Relaxed crystal structures

Sc2Te (C2/m), relaxed in r2SCAN+rVV10:
{"group": "C2/m", "cell": {"a": 14.22, "b": 3.76, "c": 6.61, "beta": 117.05}, "sites": [["Sc", "4i", 0.0984, 0, 0.4137], ["Sc", "4i", 0.4024, 0, 0.05], ["Te", "4i", 0.2579, 0, 0.2541]]}

MnTe2 (P-3m1), relaxed in r2SCAN+U:
{"group": "P-3m1", "cell": {"a": 4.022, "c": 6.004}, "sites": [["Mn", "1a", 0, 0, 0], ["Te", "2d", "1/3", "2/3", 0.2522]]}

ThCo2 (P6/mmm), relaxed in r2SCAN+rVV10:
{"group": "P6/mmm", "cell": {"a": 4.01, "c": 3.983}, "sites": [["Th", "1a", 0, 0, 0], ["Co", "2d", "1/3", "2/3", 0.5]]}

YFe2 (P-3m1), relaxed in r2SCAN+rVV10:
{"group": "P-3m1", "cell": {"a": 4.139, "c": 3.694}, "sites": [["Y", "1a", 0, 0, 0], ["Fe", "2d", "1/3", "2/3", 0.4705]]}

PaCo2 (P-3m1), relaxed in r2SCAN+rVV10:
{"group": "P-3m1", "cell": {"a": 3.903, "c": 3.717}, "sites": [["Pa", "1a", 0, 0, 0], ["Co", "2d", "1/3", "2/3", 0.4488]]}

HfCo2 (P6/mmm), no spin, relaxed in r2SCAN+rVV10:
{"group": "P6/mmm", "cell": {"a": 3.807, "c": 3.326}, "sites": [["Hf", "1a", 0, 0, 0], ["Co", "2d", "1/3", "2/3", 0.5]]}

ThMn2 (P6/mmm), relaxed in r2SCAN+rVV10:
{"group": "P6/mmm", "cell": {"a": 4.75, "c": 3.333}, "sites": [["Th", "1a", 0, 0, 0], ["Mn", "2d", "1/3", "2/3", 0.5]]}

Mn2B (P-3m1), relaxed in r2SCAN:
{"group": "P-3m1", "cell": {"a": 2.93, "c": 4.524}, "sites": [["B", "1a", 0, 0, 0], ["Mn", "2d", "1/3", "2/3", 0.2607]]}
